Relaxed surfaces of Sc6TeSe5 (C2/m)

Miller indices refer to the conventional cell with roughly a = 6.8 Å, b = 11.8 Å, c = 6.8 Å, beta = 109.6°. A slab's termination, or an adsorbate's site, needn't be the most stable one. Unless it was free, the lattice is the bulk crystal's, which may come from another functional.

A (10-1) slab (18 Sc, 15 Se and 3 Te atoms), relaxed in RPBE:
36
Lattice="7.9161 0 0 0 11.9239 0 0 0 20.8262" pbc="T T F"
Te 1.997 5.962 7.149
Se 5.957 1.942 7.407
Se 5.957 9.982 7.407
Se 1.985 1.988 7.465
Se 5.951 5.962 7.504
Se 1.985 9.936 7.465
Sc 3.943 0 7.697
Sc 0.039 0 7.859
Sc 4.062 3.899 7.857
Sc 7.854 3.871 7.865
Sc 4.062 8.024 7.857
Sc 7.854 8.053 7.865
Se 0.01 0 10.413
Te 3.968 0 10.413
Sc 1.848 2.102 10.433
Sc 6.088 2.102 10.393
Se 3.968 3.913 10.413
Se 0.01 4.112 10.413
Sc 2.09 5.962 10.422
Sc 5.846 5.962 10.405
Se 0.01 7.811 10.413
Se 3.968 8.011 10.413
Sc 1.848 9.822 10.433
Sc 6.088 9.822 10.393
Sc 7.897 0 12.967
Sc 0.082 3.871 12.962
Sc 3.874 3.899 12.969
Sc 3.874 8.024 12.969
Sc 0.082 8.053 12.962
Sc 3.993 0 13.13
Se 1.985 5.962 13.322
Se 1.979 1.942 13.419
Se 5.951 1.988 13.361
Se 5.951 9.936 13.361
Se 1.979 9.982 13.419
Te 5.939 5.962 13.677

A (10-1) slab with N added as an adsorbate (1 N, 18 Sc, 15 Se and 3 Te atoms), relaxed in RPBE with the first 23 atoms held:
37
Lattice="7.9161 0 0 0 11.9239 0 0 0 20.8262" pbc="T T F"
Te 1.997 5.962 5.899
Se 5.957 1.942 6.157
Se 1.985 1.988 6.215
Se 1.985 9.936 6.215
Se 5.957 9.982 6.157
Se 5.951 5.962 6.254
Sc 3.943 0 6.447
Sc 0.039 0 6.609
Sc 4.062 3.899 6.607
Sc 7.854 3.871 6.615
Sc 4.062 8.024 6.607
Sc 7.854 8.053 6.615
Sc 6.088 2.102 9.143
Sc 6.088 9.822 9.143
Se 0.01 0 9.163
Te 3.968 0 9.163
Sc 1.848 2.102 9.183
Se 3.968 3.913 9.163
Se 0.01 4.112 9.163
Sc 5.846 5.962 9.155
Se 0.01 7.811 9.163
Se 3.968 8.011 9.163
Sc 1.848 9.822 9.183
Sc 2.049 5.967 9.17
Sc 0.008 0.145 11.714
Sc 0.024 3.992 11.733
Sc 3.85 3.986 11.73
Sc 0.092 7.887 11.7
Se 6.123 9.979 11.898
Se 1.959 5.925 12.048
Se 1.888 9.958 11.956
Se 1.952 2.042 12.122
Se 5.955 2.074 12.078
Sc 4.002 0.105 12.434
Te 5.848 6.042 12.396
Sc 4.059 9.25 13.467
N 4.039 10.996 14.034

A (131) slab (18 Sc, 15 Se and 3 Te atoms), relaxed in RPBE:
36
Lattice="8.8661 0 0 3.5388 10.6514 0 0 0 20.8945" pbc="T T F"
Te 9.729 2.676 7.176
Se 11.509 7.985 7.442
Se 6.204 0.893 7.468
Se 4.385 4.461 7.52
Se 7.937 6.215 7.503
Se 6.178 9.759 7.5
Sc 8.83 8.882 7.727
Sc 3.619 1.728 7.892
Sc 6.955 3.594 7.893
Sc 10.648 5.44 7.891
Sc 5.294 7.127 7.919
Sc 3.51 10.54 7.867
Se 8.759 0.024 10.418
Sc 6.179 1.037 10.431
Se 3.495 1.771 10.447
Sc 9.719 2.673 10.443
Se 7.066 3.551 10.447
Se 1.771 5.332 10.447
Sc 2.791 7.943 10.428
Te 8.835 8.877 10.447
Sc 4.413 4.429 10.451
Sc 7.953 6.066 10.464
Se 5.373 7.078 10.477
Sc 6.013 9.811 10.467
Sc 3.484 1.663 13.003
Sc 7.177 3.508 13.002
Sc 10.513 5.374 13.002
Sc 5.294 7.214 13.027
Sc 12.377 10.627 12.976
Sc 8.841 8.872 13.167
Se 6.195 0.887 13.391
Se 0.881 2.642 13.375
Se 7.928 6.21 13.427
Se 11.493 7.995 13.395
Se 6.161 9.769 13.453
Te 4.403 4.427 13.718

A (131) slab with N added as an adsorbate (1 N, 18 Sc, 15 Se and 3 Te atoms), relaxed in RPBE with the first 23 atoms held:
37
Lattice="8.8661 0 0 3.5388 10.6514 0 0 0 20.8945" pbc="T T F"
Te 9.729 2.676 5.926
Se 6.204 0.893 6.218
Se 11.509 7.985 6.192
Se 6.178 9.759 6.25
Se 4.385 4.461 6.27
Se 7.937 6.215 6.253
Sc 8.83 8.882 6.477
Sc 3.619 1.728 6.642
Sc 6.955 3.594 6.643
Sc 10.648 5.44 6.641
Sc 3.51 10.54 6.617
Sc 5.294 7.127 6.669
Se 8.759 0.024 9.168
Sc 6.179 1.037 9.181
Se 3.495 1.771 9.197
Se 7.066 3.551 9.197
Sc 4.413 4.429 9.201
Se 1.771 5.332 9.197
Sc 7.953 6.066 9.214
Se 5.373 7.078 9.227
Sc 2.791 7.943 9.178
Te 8.835 8.877 9.197
Sc 6.013 9.811 9.217
Sc 9.715 2.666 9.195
Sc 8.781 0.038 11.711
Sc 7.192 3.449 11.738
Sc 3.524 1.8 11.769
Sc 1.809 5.373 11.757
Se 8.062 6.077 11.959
Se 6.079 9.878 11.98
Se 6.169 0.914 12.125
Se 0.91 2.663 12.109
Se 11.526 8.032 12.094
Te 4.527 4.525 12.44
Sc 8.92 8.891 12.489
Sc 6.395 7.602 13.468
N 7.94 8.396 14.055
